Relaxed crystal structures

TlCuHfSe3 (Cmcm), relaxed in r2SCAN:
{"group": "Cmcm", "cell": {"a": 3.848, "b": 14.699, "c": 10.142}, "sites": [["Tl", "4c", 0, 0.2516, 0.25], ["Cu", "4c", 0, 0.5375, 0.25], ["Hf", "4a", 0, 0, 0], ["Se", "4c", 0, 0.9355, 0.25], ["Se", "8f", 0, 0.3758, 0.549]]}

TlAgHfTe3 (Cmcm), relaxed in r2SCAN:
{"group": "Cmcm", "cell": {"a": 4.182, "b": 15.324, "c": 11.164}, "sites": [["Tl", "4c", 0, 0.2443, 0.25], ["Ag", "4c", 0, 0.5478, 0.25], ["Hf", "4a", 0, 0, 0], ["Te", "4c", 0, 0.9283, 0.25], ["Te", "8f", 0, 0.368, 0.5346]]}

TlAgHfTe3 (P21/m), relaxed in r2SCAN:
{"group": "P2_1/m", "cell": {"a": 8.639, "b": 4.184, "c": 11.321, "beta": 116.12}, "sites": [["Tl", "2e", 0.4665, 0.25, 0.704], ["Ag", "2e", 0.0277, 0.75, 0.5992], ["Hf", "2e", 0.0276, 0.25, 0.8314], ["Te", "2e", 0.182, 0.25, 0.1247], ["Te", "2e", 0.2748, 0.75, 0.8591], ["Te", "2e", 0.7865, 0.25, 0.5625]]}

TlCuTiTe3 (P21/m), relaxed in r2SCAN:
{"group": "P2_1/m", "cell": {"a": 8.621, "b": 3.999, "c": 10.713, "beta": 114.97}, "sites": [["Tl", "2e", 0.4941, 0.25, 0.7134], ["Cu", "2e", 0.0207, 0.75, 0.5997], ["Ti", "2e", 0.0323, 0.25, 0.8244], ["Te", "2e", 0.1662, 0.25, 0.1204], ["Te", "2e", 0.2655, 0.75, 0.8446], ["Te", "2e", 0.8086, 0.25, 0.5575]]}

TlAgHfTe3 (C2/m), no spin, relaxed in r2SCAN:
{"group": "C2/m", "cell": {"a": 18.778, "b": 4.136, "c": 9.545, "beta": 99.56}, "sites": [["Tl", "4i", 0.8714, 0, 0.4291], ["Ag", "4i", 0.5334, 0, 0.2191], ["Hf", "4i", 0.1635, 0, 0.086], ["Te", "4i", 0.3238, 0, 0.1238], ["Te", "4i", 0.6821, 0, 0.2973], ["Te", "2a", 0, 0, 0], ["Te", "2d", 0, 0.5, 0.5]]}

TlAuHfTe3 (P21/m), relaxed in r2SCAN:
{"group": "P2_1/m", "cell": {"a": 8.691, "b": 4.151, "c": 11.105, "beta": 115.55}, "sites": [["Tl", "2e", 0.4819, 0.25, 0.7124], ["Au", "2e", 0.0228, 0.75, 0.6074], ["Hf", "2e", 0.0273, 0.25, 0.8235], ["Te", "2e", 0.1763, 0.25, 0.1224], ["Te", "2e", 0.2782, 0.75, 0.8582], ["Te", "2e", 0.7815, 0.25, 0.5542]]}

TlAgHfTe3 (P21/m), relaxed in PBEsol:
{"group": "P2_1/m", "cell": {"a": 8.46, "b": 4.092, "c": 11.058, "beta": 116.27}, "sites": [["Tl", "2e", 0.4746, 0.25, 0.7091], ["Ag", "2e", 0.0291, 0.75, 0.6028], ["Hf", "2e", 0.031, 0.25, 0.8276], ["Te", "2e", 0.1804, 0.25, 0.1243], ["Te", "2e", 0.2879, 0.75, 0.8642], ["Te", "2e", 0.7791, 0.25, 0.5565]]}

TlCuZrTe3 (P21/m), relaxed in r2SCAN:
{"group": "P2_1/m", "cell": {"a": 8.605, "b": 4.116, "c": 11.085, "beta": 113.94}, "sites": [["Tl", "2e", 0.4857, 0.25, 0.6962], ["Cu", "2e", 0.02, 0.75, 0.6048], ["Zr", "2e", 0.0304, 0.25, 0.8257], ["Te", "2e", 0.1844, 0.25, 0.124], ["Te", "2e", 0.2714, 0.75, 0.8362], ["Te", "2e", 0.8122, 0.25, 0.5547]]}

TlAgTiTe3 (P21/m), relaxed in r2SCAN:
{"group": "P2_1/m", "cell": {"a": 8.608, "b": 4.071, "c": 11.062, "beta": 116.62}, "sites": [["Tl", "2e", 0.4779, 0.25, 0.7185], ["Ag", "2e", 0.0332, 0.75, 0.6018], ["Ti", "2e", 0.0303, 0.25, 0.83], ["Te", "2e", 0.1666, 0.25, 0.1201], ["Te", "2e", 0.2748, 0.75, 0.8679], ["Te", "2e", 0.7869, 0.25, 0.5669]]}

TlAgHfTe3 (Cmc21), relaxed in r2SCAN:
{"group": "Cmc2_1", "cell": {"a": 4.16, "b": 15.283, "c": 11.431}, "sites": [["Tl", "4a", 0, 0.2434, 0.2178], ["Ag", "4a", 0, 0.5491, 0.206], ["Hf", "4a", 0, 0.0074, 0.9265], ["Te", "4a", 0, 0.9264, 0.1987], ["Te", "4a", 0, 0.6273, 0.4203], ["Te", "4a", 0, 0.6328, -0.0076]]}

TlAgZrTe3 (Cmc21), relaxed in r2SCAN:
{"group": "Cmc2_1", "cell": {"a": 4.182, "b": 15.317, "c": 11.382}, "sites": [["Tl", "4a", 0, 0.2413, 0.2178], ["Ag", "4a", 0, 0.5453, 0.2085], ["Zr", "4a", 0, 0.0068, 0.93], ["Te", "4a", 0, 0.9245, 0.2002], ["Te", "4a", 0, 0.629, 0.4199], ["Te", "4a", 0, 0.6337, 0.997]]}

TlAuZrTe3 (Cmc21), relaxed in r2SCAN:
{"group": "Cmc2_1", "cell": {"a": 4.15, "b": 15.361, "c": 11.409}, "sites": [["Tl", "4a", 0, 0.2307, 0.215], ["Au", "4a", 0, 0.5469, 0.2246], ["Zr", "4a", 0, 0.001, 0.9287], ["Te", "4a", 0, 0.9259, 0.2041], ["Te", "4a", 0, 0.6354, 0.4275], ["Te", "4a", 0, 0.6258, 1.0061]]}
